Relaxed point defects in SnS2 (P63mc)

Each is one defect in a periodic cell, named by the atoms that it adds and removes. Nearby atoms may have rearranged, and its site needn't be the most stable one. Unless it was free, the lattice is the bulk crystal's, which may come from another functional.

One S vacancy (S47Sn24), relaxed in r2SCAN:
71
Lattice="0 0 12.5538 11.0212 6.3631 0 -11.0212 6.3631 0" pbc="T T T"
Sn 3.625 2.103 0.034
Sn -5.519 5.292 0.019
Sn 1.815 5.315 0.019
Sn -1.902 5.341 0.054
Sn 3.666 8.423 0.054
Sn 7.32 8.447 0.077
Sn -0.054 8.494 0.077
Sn 5.52 5.291 0.182
Sn -3.688 8.513 0.182
Sn 9.315 5.388 0.628
S 1.675 3.074 1.385
S -7.53 6.291 1.385
S -1.797 3.159 1.458
S -0.022 6.317 1.491
S 1.829 9.605 1.458
S 5.451 9.563 1.491
S 5.404 3.13 1.597
S -3.758 6.308 1.551
S 3.576 6.332 1.551
S 7.113 6.499 1.721
S -1.845 9.288 1.721
S -0.02 2.114 4.866
S 3.648 2.116 4.873
S -5.537 5.304 4.867
S -1.858 5.302 4.86
S 1.817 5.294 4.867
S 5.485 5.295 4.867
S 9.166 5.302 4.861
S -3.701 8.48 4.867
S -0.012 8.482 4.865
S 3.655 8.481 4.86
S 7.331 8.49 4.865
S 1.812 11.667 4.866
Sn 1.813 1.057 6.333
Sn -3.693 4.241 6.325
Sn -0.023 4.242 6.324
Sn 3.653 4.239 6.334
Sn 7.325 4.239 6.327
Sn -5.532 7.422 6.334
Sn -1.857 7.423 6.321
Sn 1.818 7.422 6.325
Sn 5.491 7.421 6.321
Sn 9.164 7.424 6.328
Sn -0.019 10.602 6.328
Sn 3.654 10.6 6.324
S -1.853 3.182 7.787
S 1.813 3.179 7.792
S 5.491 3.18 7.796
S -7.37 6.358 7.792
S -3.692 6.359 7.788
S -0.022 6.366 7.784
S 3.653 6.364 7.788
S 7.327 6.36 7.785
S 10.996 6.358 7.791
S -1.858 9.543 7.785
S 1.821 9.545 7.787
S 5.494 9.539 7.784
S -0.03 4.401 10.99
S 3.789 10.514 10.99
S 1.734 1.011 11.084
S -3.686 4.234 11.147
S 1.815 7.432 11.147
S 9.115 7.452 11.13
S -0.018 10.546 11.13
S 3.69 4.234 11.178
S -1.911 7.449 11.179
S 5.487 7.362 11.179
S -5.518 7.456 11.178
S 7.503 4.341 11.465
Sn -0.114 2.314 12.262
Sn 1.939 11.485 12.262
